Relaxed structures: Si0.96875Sn0.03125/Si0.625Ge0.375 on Si(001)

Each layer is strained to the substrate's lattice, and an alloy is one quasirandom cell.

A superlattice of the two layers (Ge16Si79Sn), relaxed in r2SCAN:
96
Lattice="7.682 0 0 0 7.682 0 0 0 33.1501" pbc="T T T"
Si 3.844 0.005 0.673
Si 7.679 0.007 0.68
Si 0.002 3.833 0.695
Si 3.839 3.835 0.688
Si 1.922 0.006 2.012
Si 5.76 0.002 2.052
Si 1.922 3.834 2.061
Si 5.76 3.839 2.059
Si 1.922 1.89 3.395
Si 5.76 1.918 3.428
Si 1.921 5.792 3.382
Si 5.761 5.763 3.424
Si 0.02 1.896 4.771
Si 3.821 1.896 4.773
Si 0.022 5.786 4.766
Si 3.819 5.786 4.767
Si 0.116 3.842 6.069
Si 3.726 3.842 6.069
Si 0.002 7.681 6.18
Si 3.84 7.681 6.18
Si 1.922 0 7.549
Si 1.922 3.841 7.54
Sn 5.761 3.842 7.55
Si 5.761 7.681 7.559
Si 1.922 1.918 8.919
Si 1.922 5.764 8.919
Si 5.761 1.804 9.029
Si 5.761 5.878 9.03
Si 0.025 1.898 10.327
Si 3.817 1.898 10.333
Si 0.024 5.783 10.326
Si 3.818 5.784 10.332
Si 0.002 3.842 11.665
Si 3.84 3.842 11.674
Si 0.03 7.681 11.709
Si 3.812 7.681 11.718
Si 5.767 -0.001 13.045
Si 1.916 3.843 13.04
Si 5.767 3.842 13.037
Si 1.916 7.679 13.088
Si 1.914 1.928 14.413
Si 5.769 1.923 14.408
Si 1.914 5.754 14.425
Si 5.77 5.759 14.412
Si 3.838 1.922 15.75
Si 0.005 1.923 15.786
Si 0 5.76 15.796
Si 3.843 5.761 15.76
Si 0.026 3.837 17.148
Si 0.002 0.005 17.157
Ge 3.841 0.006 17.168
Ge 3.814 3.836 17.157
Si 5.793 0.023 18.546
Si 1.889 0.004 18.553
Si 1.889 3.837 18.568
Ge 5.794 3.815 18.554
Si 1.902 1.912 19.93
Si 1.903 5.769 19.915
Si 5.78 1.893 19.952
Ge 5.777 5.789 19.959
Si 0.003 1.91 21.333
Si 3.838 1.909 21.268
Si 0.039 5.769 21.342
Si 3.802 5.771 21.287
Ge 3.833 0.002 22.702
Si 0.028 3.843 22.682
Ge 3.809 3.836 22.67
Si 0.007 7.678 22.711
Si 1.894 0.022 24.091
Si 1.894 3.818 24.09
Ge 5.786 3.874 24.086
Si 5.786 7.652 24.088
Si 1.902 1.916 25.454
Ge 5.779 1.895 25.484
Ge 1.929 5.766 25.476
Si 5.753 5.789 25.508
Ge 0.041 1.913 26.933
Ge 3.801 1.913 26.867
Si 3.855 5.774 26.875
Ge 7.665 5.772 26.938
Si 0.03 3.84 28.325
Ge 3.808 3.867 28.288
Ge 3.831 7.66 28.325
Si 0.012 0.004 28.358
Si 5.78 0.026 29.707
Ge 5.78 3.813 29.696
Si 1.902 3.852 29.726
Si 1.902 7.673 29.741
Si 1.919 1.924 31.086
Si 5.762 1.9 31.106
Si 1.913 5.759 31.108
Ge 5.768 5.782 31.108
Si 0.001 1.922 32.462
Si 3.839 1.922 32.458
Si 0.021 5.759 32.497
Si 3.82 5.759 32.482
